Relaxed structures: P21/c LaTaO4(100) on F-43m CdTe(110)

2 cells of LaTaO4(100) on 3 of CdTe(110), with [001] along [1-1-2]; the film is strained by +2.5% and +1.6% in the plane and −1.6% along its normal. The learned potential PET-MAD placed the film on the substrate, for up to three pairs of terminations. DFT then relaxed up to 6 Å on each side of the interface, with the rest of the substrate held and the rest of the film rigid, and the same atoms of each slab alone.

The interface (30 Cd, 24 La, 96 O, 24 Ta and 30 Te atoms), relaxed in r2SCAN+rVV10:
204
Lattice="4.6152 6.5269 0 -9.2304 6.5269 0 0 0 57.6" pbc="T T F"
Te -4.618 5.041 6.989
Te -0.002 5.041 6.989
Te -4.618 11.568 6.989
Cd -2.311 3.733 7.795
Cd 2.304 3.733 7.795
Cd -2.311 10.26 7.795
Cd -4.616 6.459 9.409
Cd -0.001 6.459 9.409
Cd -4.616 12.986 9.409
Te -6.926 8.105 9.537
Te -2.31 8.105 9.537
Te 2.305 8.106 9.537
Cd -2.308 3.264 11.799
Cd 2.308 3.264 11.799
Te -4.615 4.895 11.799
Te 0 4.895 11.799
Cd -2.308 9.79 11.799
Te -4.615 11.422 11.799
Cd 0 0 14.107
Te -2.308 1.632 14.107
Cd -4.615 6.527 14.107
Cd 0 6.527 14.107
Te -6.923 8.159 14.107
Te -2.308 8.159 14.107
Cd -2.308 3.264 16.414
Cd 2.308 3.264 16.414
Te -4.615 4.895 16.414
Te 0 4.895 16.414
Cd -2.308 9.79 16.414
Te -4.615 11.422 16.414
Cd 0 0 18.722
Te -2.308 1.632 18.722
Cd -4.615 6.527 18.722
Cd 0 6.527 18.722
Te -6.923 8.159 18.722
Te -2.308 8.159 18.722
Cd -2.308 3.264 21.029
Cd 2.308 3.263 21.029
Te -4.615 4.895 21.029
Te 0 4.895 21.029
Cd -2.308 9.79 21.029
Te -4.615 11.422 21.029
Cd 0 0 23.337
Te -2.308 1.632 23.337
Cd -4.615 6.527 23.337
Cd 0 6.527 23.337
Te -6.923 8.159 23.337
Te -2.308 8.159 23.337
Cd -2.289 9.892 25.532
Cd 2.291 3.367 25.57
Te -4.553 4.914 25.65
Cd -2.272 3.177 25.683
Te -0.054 4.91 25.701
Te -4.582 11.494 25.71
Cd -4.58 7.159 27.278
Te -2.151 8.321 27.834
Cd 0.154 0.298 27.876
Te 2.27 8.085 27.954
Te -6.87 8.493 27.983
Cd -0.034 6.466 28.093
O 0.112 5.619 30.191
O -8.942 6.927 30.265
O -4.192 3.953 30.381
O -4.38 8.791 30.423
La 0.582 3.277 30.73
O 2.768 4.289 30.734
O -6.389 5.762 30.676
O -1.962 7.468 30.859
La -1.903 9.867 30.851
O -1.625 2.539 30.953
La 2.659 6.623 31.081
La -4.169 6.486 31.168
O -6.949 8.336 31.749
Ta -3.129 3.269 31.804
Ta -0.746 6.432 31.831
Ta -7.745 6.544 31.755
O 0.665 7.886 31.767
Ta -5.28 9.742 31.766
O -3.866 11.077 31.866
O -2.266 5.079 31.967
O 0.544 5.008 32.674
O -0.242 0.609 32.788
O -4.936 3.885 32.782
O -4.242 8.256 32.879
O -6.755 6.117 33.447
O -1.378 7.209 33.532
O -6.071 10.432 33.512
O -2.295 2.795 33.581
O -4.013 6.024 34.345
O 2.2 6.51 34.332
Ta -0.933 1.532 34.394
O 0.537 2.803 34.368
Ta 1.518 4.679 34.377
Ta -5.521 4.787 34.392
Ta -3.092 7.983 34.416
O -2.422 9.791 34.386
O 0.065 0.44 35.639
O -4.55 3.704 35.639
La -2.186 4.67 35.66
O 0.185 5.267 35.663
La 0.289 7.811 35.657
La -6.802 7.934 35.66
O -4.43 8.531 35.663
La -4.326 11.075 35.657
O -1.933 2.228 35.962
O 2.519 3.97 35.961
O -6.548 5.491 35.962
O -2.096 7.233 35.961
O 1.341 1.966 37.667
O -3.275 5.229 37.667
O 1.182 6.977 37.673
O -3.433 10.241 37.673
La -1.055 1.392 37.981
O -0.941 3.933 37.982
La 1.431 4.527 37.968
La -5.671 4.656 37.981
O 3.801 5.496 37.977
O -5.556 7.196 37.982
La -3.184 7.79 37.968
O -0.814 8.76 37.977
O -2.954 2.663 39.245
Ta -2.271 4.471 39.242
O -7.57 5.926 39.245
O -1.35 6.427 39.228
Ta -6.886 7.735 39.242
Ta 0.123 7.671 39.236
O -5.966 9.69 39.228
Ta -4.493 10.934 39.236
O 0.605 1.926 40.101
O -4.01 5.19 40.101
O 1.367 6.271 40.114
O -3.248 9.534 40.114
O -1.238 4.203 40.869
O -5.854 7.466 40.869
O -0.485 8.545 40.865
O -5.1 11.809 40.865
O -1.526 1.273 41.743
Ta 0.012 2.798 41.739
O 1.485 4.039 41.748
O -6.142 4.537 41.743
Ta 2.404 5.997 41.738
Ta -4.604 6.062 41.739
O -3.13 7.302 41.748
Ta -2.211 9.261 41.738
O 0.958 1.703 42.984
La -3.433 2.547 43.002
O -3.657 4.966 42.984
La -8.048 5.811 43.002
La -1.293 5.933 43.005
O 1.078 6.53 43.008
La -5.909 9.197 43.005
O -3.537 9.794 43.008
O -1.04 3.491 43.306
O 3.412 5.233 43.306
O -5.655 6.754 43.306
O -1.203 8.496 43.306
O 2.234 3.229 45.012
O -2.382 6.492 45.012
O 2.075 8.24 45.018
O -2.54 11.504 45.018
O 0.079 0.232 45.322
La -0.162 2.655 45.326
O -4.536 3.496 45.322
O -0.048 5.196 45.327
La 2.324 5.79 45.313
La -4.777 5.919 45.326
O -4.663 8.459 45.327
La -2.291 9.053 45.313
O -2.063 3.939 46.625
Ta -1.395 5.755 46.589
O -6.678 7.203 46.625
O -0.446 7.691 46.608
Ta 1.042 8.926 46.585
Ta -6.01 9.018 46.589
O -5.061 10.955 46.608
Ta -3.573 12.19 46.585
O 1.62 3.262 47.525
O -2.995 6.526 47.525
O 2.296 7.681 47.533
O -2.319 10.944 47.533
O -4.23 3.345 48.16
O -0.284 5.463 48.166
O -8.845 6.608 48.16
O -4.899 8.726 48.166
O -0.522 2.615 49.184
O 2.409 5.438 49.182
O -5.137 5.879 49.184
O -2.206 8.702 49.182
Ta 0.855 4.007 49.268
Ta 3.259 7.2 49.269
Ta -3.761 7.27 49.268
Ta -1.356 10.463 49.269
La -2.57 3.902 49.872
La -7.185 7.166 49.872
La -0.312 7.201 49.891
La -4.928 10.465 49.891
O 2.083 3 50.29
O -2.532 6.263 50.29
O 1.902 8.024 50.294
O -2.713 11.288 50.294
O -0.08 4.933 50.624
O 4.448 6.628 50.623
O -4.695 8.196 50.624
O -0.167 9.892 50.623

The strained slab of P21/c LaTaO4(100) alone (24 La, 96 O and 24 Ta atoms), relaxed in r2SCAN+rVV10:
144
Lattice="4.6152 6.5269 0 -9.2304 6.5269 0 0 0 33.6" pbc="T T F"
O 0.285 0.572 6.671
O -4.33 3.834 6.671
O 0.22 5.516 6.679
O -4.395 8.779 6.68
O -1.784 2.436 6.999
O 2.662 4.187 7.002
O -6.399 5.699 6.999
O -1.953 7.45 7.002
La 0.434 3.215 7.412
La -4.182 6.479 7.412
La 2.659 6.541 7.402
La -1.956 9.805 7.402
Ta -3.168 3.218 8.025
Ta -0.755 6.407 8.028
Ta -7.783 6.481 8.025
Ta -5.37 9.671 8.028
O -2.289 5.021 8.11
O 0.651 7.837 8.112
O -6.903 8.284 8.11
O -3.964 11.102 8.112
O -0.275 0.587 9.122
O -4.891 3.85 9.122
O 0.402 4.99 9.136
O -4.213 8.254 9.136
O -2.173 2.796 9.764
O -6.788 6.059 9.765
O -1.484 7.203 9.769
O -6.099 10.467 9.769
Ta -0.925 1.522 10.706
O 0.578 2.76 10.659
Ta 1.516 4.692 10.707
Ta -5.541 4.786 10.706
O -4.037 6.024 10.659
O 2.18 6.522 10.654
Ta -3.099 7.955 10.707
O -2.436 9.785 10.654
O 0.056 0.428 11.953
O -4.559 3.692 11.953
La -2.195 4.659 11.974
O 0.176 5.256 11.977
La 0.28 7.8 11.971
La -6.811 7.922 11.974
O -4.439 8.519 11.977
La -4.335 11.063 11.971
O -1.942 2.216 12.276
O 2.51 3.958 12.275
O -6.557 5.48 12.276
O -2.105 7.222 12.275
O 1.332 1.954 13.981
O -3.284 5.218 13.981
O 1.173 6.966 13.988
O -3.442 10.229 13.988
La -1.064 1.381 14.295
O -0.95 3.921 14.296
La 1.422 4.515 14.282
La -5.679 4.644 14.295
O 3.792 5.485 14.291
O -5.565 7.185 14.296
La -3.193 7.779 14.282
O -0.823 8.748 14.291
O -1.359 6.415 15.542
O -5.975 9.679 15.542
O -2.963 2.651 15.559
Ta -2.28 4.46 15.556
O -7.579 5.915 15.559
Ta -6.895 7.723 15.556
Ta 0.114 7.659 15.55
Ta -4.502 10.922 15.55
O 0.596 1.914 16.415
O -4.019 5.178 16.415
O 1.358 6.259 16.428
O -3.257 9.523 16.428
O -1.247 4.191 17.183
O -5.863 7.455 17.183
O -0.494 8.533 17.179
O -5.109 11.797 17.179
O -1.535 1.261 18.057
Ta 0.003 2.787 18.054
O 1.476 4.027 18.062
O -6.151 4.525 18.057
Ta 2.395 5.986 18.052
Ta -4.612 6.05 18.054
O -3.139 7.29 18.062
Ta -2.22 9.249 18.052
O 0.949 1.691 19.298
La -3.442 2.536 19.316
O -3.666 4.955 19.298
La -8.057 5.799 19.316
La -1.302 5.922 19.319
O 1.069 6.519 19.322
La -5.918 9.185 19.319
O -3.546 9.782 19.322
O -1.049 3.479 19.62
O 3.403 5.221 19.62
O -5.664 6.743 19.62
O -1.212 8.484 19.62
O 2.225 3.217 21.326
O -2.391 6.481 21.326
O 2.066 8.229 21.332
O -2.549 11.492 21.332
O 0.07 0.221 21.636
La -0.171 2.644 21.64
O -4.545 3.484 21.636
O -0.057 5.184 21.641
La 2.315 5.778 21.627
La -4.787 5.907 21.64
O -4.672 8.447 21.641
La -2.3 9.042 21.627
O -2.072 3.927 22.939
Ta -1.404 5.743 22.903
O -6.687 7.191 22.939
O -0.455 7.68 22.922
Ta 1.033 8.914 22.899
Ta -6.019 9.007 22.903
O -5.07 10.943 22.922
Ta -3.582 12.178 22.899
O 1.611 3.25 23.839
O -3.004 6.514 23.839
O 2.287 7.669 23.848
O -2.328 10.932 23.848
O -4.239 3.333 24.474
O -0.293 5.451 24.48
O -8.854 6.596 24.474
O -4.909 8.715 24.48
O -0.531 2.603 25.498
O 2.4 5.427 25.496
O -5.146 5.867 25.498
O -2.215 8.69 25.496
Ta 0.846 3.995 25.582
Ta 3.25 7.188 25.583
Ta -3.77 7.259 25.582
Ta -1.365 10.452 25.583
La -2.579 3.891 26.186
La -7.194 7.154 26.186
La -0.321 7.19 26.205
La -4.937 10.453 26.205
O 2.074 2.988 26.604
O -2.541 6.252 26.604
O 1.893 8.012 26.608
O -2.722 11.276 26.608
O -0.089 4.921 26.938
O 4.439 6.617 26.937
O -4.704 8.184 26.938
O -0.176 9.88 26.937
